Relaxed surfaces of Ti3O (P-31c)

Miller indices refer to the conventional cell with roughly a = 5.2 Å, c = 9.6 Å. A slab's termination, or an adsorbate's site, needn't be the most stable one. Unless it was free, the lattice is the bulk crystal's, which may come from another functional.

A (11-22) slab with H added as an adsorbate (HO16Ti48), relaxed in r2SCAN with the first 32 atoms held:
65
Lattice="8.8901 0 0 0 10.7689 0 0 0 21.8078" pbc="T T F"
O 4.429 0.851 6.107
O 7.429 0.861 6.112
O 0.016 6.235 6.107
O 5.906 6.245 6.112
Ti 1.473 4.733 6.201
Ti 4.419 4.752 6.2
Ti 7.409 4.818 6.209
Ti 0.026 10.136 6.2
Ti 2.972 10.117 6.201
Ti 5.926 10.202 6.209
Ti 3.046 2.333 6.487
Ti 8.807 2.351 6.493
Ti 1.399 7.718 6.487
Ti 4.528 7.736 6.493
Ti 5.922 2.318 6.582
Ti 7.413 7.703 6.582
Ti 4.416 0.591 8.339
Ti 7.436 0.57 8.322
Ti 0.029 5.975 8.339
Ti 5.899 5.955 8.322
Ti 1.484 0.614 8.389
Ti 2.961 5.998 8.389
O 0.012 2.092 8.538
O 2.947 2.096 8.542
O 1.498 7.481 8.542
O 4.433 7.477 8.538
Ti 1.484 3.593 8.682
Ti 4.394 3.598 8.705
Ti 7.454 3.599 8.701
Ti 0.051 8.983 8.705
Ti 2.961 8.977 8.682
Ti 5.881 8.984 8.701
Ti 3.005 1.786 10.601
Ti 5.927 1.787 10.632
Ti 8.845 1.779 10.601
Ti 1.439 7.168 10.605
Ti 4.497 7.167 10.603
Ti 7.406 7.177 10.624
O 4.46 3.287 10.766
O 7.397 3.287 10.774
O 5.942 8.671 10.767
O 8.876 8.672 10.769
Ti 5.934 4.764 10.927
Ti 7.405 10.151 10.923
Ti 2.998 4.81 10.99
Ti 8.867 4.795 10.96
Ti 1.454 10.191 10.981
Ti 4.47 10.177 10.966
Ti 1.476 3.063 12.731
Ti 2.966 8.45 12.722
Ti 4.35 3.027 12.807
Ti 7.485 3.036 12.815
Ti 0.078 8.41 12.813
Ti 5.846 8.429 12.821
Ti 2.955 0.569 13.094
Ti 5.9 0.631 13.135
Ti 8.866 0.606 13.122
Ti 1.477 5.947 13.094
Ti 4.467 6.014 13.113
Ti 7.407 6.016 13.101
O 2.977 4.518 13.202
O 8.869 4.528 13.18
O 1.453 9.914 13.188
O 4.458 9.923 13.194
H 7.392 1.52 14.016

A (11-22) slab with H added as an adsorbate (HO16Ti48), relaxed in r2SCAN with the first 32 atoms held:
65
Lattice="8.8901 0 0 0 10.7689 0 0 0 21.8078" pbc="T T F"
O 4.429 0.851 6.107
O 7.429 0.861 6.112
O 0.016 6.235 6.107
O 5.906 6.245 6.112
Ti 1.473 4.733 6.201
Ti 4.419 4.752 6.2
Ti 7.409 4.818 6.209
Ti 0.026 10.136 6.2
Ti 2.972 10.117 6.201
Ti 5.926 10.202 6.209
Ti 3.046 2.333 6.487
Ti 8.807 2.351 6.493
Ti 1.399 7.718 6.487
Ti 4.528 7.736 6.493
Ti 5.922 2.318 6.582
Ti 7.413 7.703 6.582
Ti 4.416 0.591 8.339
Ti 7.436 0.57 8.322
Ti 0.029 5.975 8.339
Ti 5.899 5.955 8.322
Ti 1.484 0.614 8.389
Ti 2.961 5.998 8.389
O 0.012 2.092 8.538
O 2.947 2.096 8.542
O 1.498 7.481 8.542
O 4.433 7.477 8.538
Ti 1.484 3.593 8.682
Ti 4.394 3.598 8.705
Ti 7.454 3.599 8.701
Ti 0.051 8.983 8.705
Ti 2.961 8.977 8.682
Ti 5.881 8.984 8.701
Ti 2.984 1.795 10.611
Ti 5.925 1.804 10.621
Ti 8.851 1.783 10.605
Ti 1.437 7.162 10.601
Ti 4.5 7.173 10.602
Ti 7.414 7.174 10.616
O 4.451 3.295 10.777
O 7.393 3.288 10.784
O 5.953 8.673 10.761
O 8.88 8.676 10.769
Ti 5.929 4.777 10.916
Ti 7.409 10.165 10.92
Ti 2.999 4.815 10.987
Ti 8.874 4.784 10.972
Ti 1.469 10.182 10.976
Ti 4.482 10.183 10.962
Ti 2.977 8.449 12.721
Ti 4.365 3.03 12.816
Ti 7.518 3.009 12.831
Ti 0.085 8.416 12.807
Ti 5.855 8.435 12.814
Ti 1.46 3.072 12.85
Ti 0.042 0.629 13.133
Ti 2.993 0.554 13.085
Ti 5.952 0.633 13.097
Ti 1.498 5.964 13.093
Ti 4.48 6.017 13.107
Ti 7.415 6.036 13.088
O 2.987 4.509 13.207
O 8.872 4.613 13.181
O 1.477 9.906 13.186
O 4.48 9.915 13.205
H 0.037 2.288 13.961

A (11-22) slab with N added as an adsorbate (NO16Ti48), relaxed in r2SCAN with the first 32 atoms held:
65
Lattice="8.8901 0 0 0 10.7689 0 0 0 21.8078" pbc="T T F"
O 4.429 0.851 6.107
O 7.429 0.861 6.112
O 0.016 6.235 6.107
O 5.906 6.245 6.112
Ti 1.473 4.733 6.201
Ti 4.419 4.752 6.2
Ti 7.409 4.818 6.209
Ti 0.026 10.136 6.2
Ti 2.972 10.117 6.201
Ti 5.926 10.202 6.209
Ti 3.046 2.333 6.487
Ti 8.807 2.351 6.493
Ti 1.399 7.718 6.487
Ti 4.528 7.736 6.493
Ti 5.922 2.318 6.582
Ti 7.413 7.703 6.582
Ti 4.416 0.591 8.339
Ti 7.436 0.57 8.322
Ti 0.029 5.975 8.339
Ti 5.899 5.955 8.322
Ti 1.484 0.614 8.389
Ti 2.961 5.998 8.389
O 0.012 2.092 8.538
O 2.947 2.096 8.542
O 1.498 7.481 8.542
O 4.433 7.477 8.538
Ti 1.484 3.593 8.682
Ti 4.394 3.598 8.705
Ti 7.454 3.599 8.701
Ti 0.051 8.983 8.705
Ti 2.961 8.977 8.682
Ti 5.881 8.984 8.701
Ti 3.002 1.798 10.608
Ti 5.925 1.787 10.636
Ti 8.848 1.779 10.61
Ti 7.414 7.143 10.61
Ti 1.428 7.159 10.617
Ti 4.508 7.164 10.614
O 4.462 3.283 10.765
O 7.39 3.271 10.762
O 5.963 8.671 10.768
O 8.869 8.676 10.776
Ti 5.934 4.754 10.925
Ti 7.41 10.17 10.924
Ti 3.006 4.814 10.997
Ti 8.875 4.762 10.963
Ti 1.466 10.2 10.971
Ti 4.47 10.185 10.951
Ti 1.489 3.088 12.739
Ti 2.973 8.458 12.73
Ti 4.361 3.058 12.813
Ti 7.488 3.052 12.814
Ti 0.02 8.505 12.813
Ti 5.921 8.503 12.813
Ti 2.982 0.586 13.091
Ti 5.955 0.561 13.122
Ti 8.871 0.567 13.135
Ti 1.475 5.936 13.093
Ti 4.484 6.002 13.111
Ti 7.415 6.014 13.066
N 7.416 9.911 13.128
O 2.985 4.533 13.215
O 8.875 4.523 13.204
O 1.496 9.918 13.184
O 4.451 9.921 13.188

A (11-22) slab with N added as an adsorbate (NO16Ti48), relaxed in r2SCAN with the first 32 atoms held:
65
Lattice="8.8901 0 0 0 10.7689 0 0 0 21.8078" pbc="T T F"
O 4.429 0.851 6.107
O 7.429 0.861 6.112
O 0.016 6.235 6.107
O 5.906 6.245 6.112
Ti 1.473 4.733 6.201
Ti 4.419 4.752 6.2
Ti 7.409 4.818 6.209
Ti 0.026 10.136 6.2
Ti 2.972 10.117 6.201
Ti 5.926 10.202 6.209
Ti 3.046 2.333 6.487
Ti 8.807 2.351 6.493
Ti 1.399 7.718 6.487
Ti 4.528 7.736 6.493
Ti 5.922 2.318 6.582
Ti 7.413 7.703 6.582
Ti 4.416 0.591 8.339
Ti 7.436 0.57 8.322
Ti 0.029 5.975 8.339
Ti 5.899 5.955 8.322
Ti 1.484 0.614 8.389
Ti 2.961 5.998 8.389
O 0.012 2.092 8.538
O 2.947 2.096 8.542
O 1.498 7.481 8.542
O 4.433 7.477 8.538
Ti 1.484 3.593 8.682
Ti 4.394 3.598 8.705
Ti 7.454 3.599 8.701
Ti 0.051 8.983 8.705
Ti 2.961 8.977 8.682
Ti 5.881 8.984 8.701
Ti 3.019 1.775 10.6
Ti 5.926 1.79 10.616
Ti 8.832 1.781 10.596
Ti 1.435 7.172 10.606
Ti 4.499 7.168 10.613
Ti 7.404 7.178 10.656
O 4.46 3.293 10.774
O 7.387 3.288 10.768
O 5.94 8.693 10.776
O 8.867 8.67 10.753
Ti 5.93 4.783 10.932
Ti 4.468 10.178 10.945
Ti 7.408 10.157 10.923
Ti 2.99 4.813 10.986
Ti 8.859 4.793 10.971
Ti 1.435 10.2 10.995
Ti 1.478 3.044 12.709
Ti 2.94 8.443 12.671
Ti 4.348 3.012 12.81
Ti 7.507 3.022 12.815
Ti 0.143 8.419 12.788
Ti 5.847 8.374 12.852
Ti 2.968 0.562 13.092
Ti 5.911 0.65 13.098
Ti 8.864 0.623 13.11
Ti 1.47 5.951 13.093
O 4.471 9.909 13.135
O 2.959 4.499 13.184
O 8.889 4.5 13.188
Ti 4.438 5.992 13.207
Ti 7.422 6.006 13.197
O 1.48 9.912 13.21
N 5.939 6.846 14.006

A (11-22) slab with CO added as an adsorbate (CO17Ti48), relaxed in r2SCAN with the first 32 atoms held:
66
Lattice="8.8901 0 0 0 10.7689 0 0 0 21.8078" pbc="T T F"
O 4.429 0.851 6.107
O 7.429 0.861 6.112
O 0.016 6.235 6.107
O 5.906 6.245 6.112
Ti 1.473 4.733 6.201
Ti 4.419 4.752 6.2
Ti 7.409 4.818 6.209
Ti 0.026 10.136 6.2
Ti 2.972 10.117 6.201
Ti 5.926 10.202 6.209
Ti 3.046 2.333 6.487
Ti 8.807 2.351 6.493
Ti 1.399 7.718 6.487
Ti 4.528 7.736 6.493
Ti 5.922 2.318 6.582
Ti 7.413 7.703 6.582
Ti 4.416 0.591 8.339
Ti 7.436 0.57 8.322
Ti 0.029 5.975 8.339
Ti 5.899 5.955 8.322
Ti 1.484 0.614 8.389
Ti 2.961 5.998 8.389
O 0.012 2.092 8.538
O 2.947 2.096 8.542
O 1.498 7.481 8.542
O 4.433 7.477 8.538
Ti 1.484 3.593 8.682
Ti 4.394 3.598 8.705
Ti 7.454 3.599 8.701
Ti 0.051 8.983 8.705
Ti 2.961 8.977 8.682
Ti 5.881 8.984 8.701
Ti 3.004 1.806 10.593
Ti 8.848 1.777 10.632
Ti 7.411 7.143 10.601
Ti 1.425 7.153 10.606
Ti 4.511 7.159 10.602
Ti 5.925 1.782 10.691
O 4.484 3.276 10.749
O 7.396 3.295 10.777
O 5.958 8.672 10.768
O 8.867 8.678 10.773
Ti 0.002 4.778 10.933
Ti 5.939 4.763 10.925
Ti 3.027 4.814 11.004
Ti 1.455 10.218 10.979
Ti 4.469 10.197 10.968
Ti 7.404 10.178 10.951
Ti 1.521 3.081 12.661
Ti 2.968 8.438 12.7
Ti 7.508 3.004 12.846
Ti 4.275 3.051 12.779
Ti 0.058 8.455 12.799
Ti 5.869 8.459 12.807
Ti 2.972 0.582 13.071
O 8.86 4.524 13.13
Ti 1.471 5.936 13.086
Ti 4.472 5.997 13.106
Ti 7.416 6.028 13.075
C 7.407 9.817 13.104
O 2.959 4.537 13.226
O 1.49 9.918 13.164
O 4.433 9.913 13.171
Ti 5.991 0.546 13.271
Ti 8.82 0.536 13.267
O 7.374 1.641 14.109

A (11-22) slab with CO added as an adsorbate (CO17Ti48), relaxed in r2SCAN with the first 32 atoms held:
66
Lattice="8.8901 0 0 0 10.7689 0 0 0 21.8078" pbc="T T F"
O 4.429 0.851 6.107
O 7.429 0.861 6.112
O 0.016 6.235 6.107
O 5.906 6.245 6.112
Ti 1.473 4.733 6.201
Ti 4.419 4.752 6.2
Ti 7.409 4.818 6.209
Ti 0.026 10.136 6.2
Ti 2.972 10.117 6.201
Ti 5.926 10.202 6.209
Ti 3.046 2.333 6.487
Ti 8.807 2.351 6.493
Ti 1.399 7.718 6.487
Ti 4.528 7.736 6.493
Ti 5.922 2.318 6.582
Ti 7.413 7.703 6.582
Ti 4.416 0.591 8.339
Ti 7.436 0.57 8.322
Ti 0.029 5.975 8.339
Ti 5.899 5.955 8.322
Ti 1.484 0.614 8.389
Ti 2.961 5.998 8.389
O 0.012 2.092 8.538
O 2.947 2.096 8.542
O 1.498 7.481 8.542
O 4.433 7.477 8.538
Ti 1.484 3.593 8.682
Ti 4.394 3.598 8.705
Ti 7.454 3.599 8.701
Ti 0.051 8.983 8.705
Ti 2.961 8.977 8.682
Ti 5.881 8.984 8.701
Ti 3.016 1.792 10.601
Ti 5.94 1.795 10.607
Ti 8.854 1.765 10.596
Ti 1.402 7.168 10.617
Ti 4.493 7.169 10.606
Ti 7.404 7.164 10.621
O 4.482 3.293 10.765
O 7.417 3.279 10.762
O 5.924 8.679 10.753
O 8.866 8.669 10.794
Ti 0.034 4.757 10.948
Ti 5.967 4.772 10.933
Ti 4.467 10.195 10.947
Ti 3.051 4.83 10.993
Ti 7.401 10.14 10.952
Ti 1.429 10.187 10.983
Ti 1.519 3.054 12.718
Ti 2.908 8.457 12.691
Ti 4.395 3.026 12.802
Ti 7.529 3.018 12.804
Ti 5.843 8.509 12.799
Ti 8.8 8.423 12.93
Ti 2.953 0.578 13.084
Ti 8.885 0.634 13.109
Ti 5.904 0.66 13.095
Ti 1.592 5.931 13.081
Ti 7.561 5.941 13.139
O 0.073 4.492 13.187
O 3.078 4.546 13.18
Ti 4.617 6.028 13.161
O 1.463 9.902 13.176
O 4.432 9.933 13.154
C 7.282 7.785 14.066
O 6.138 6.969 14.207
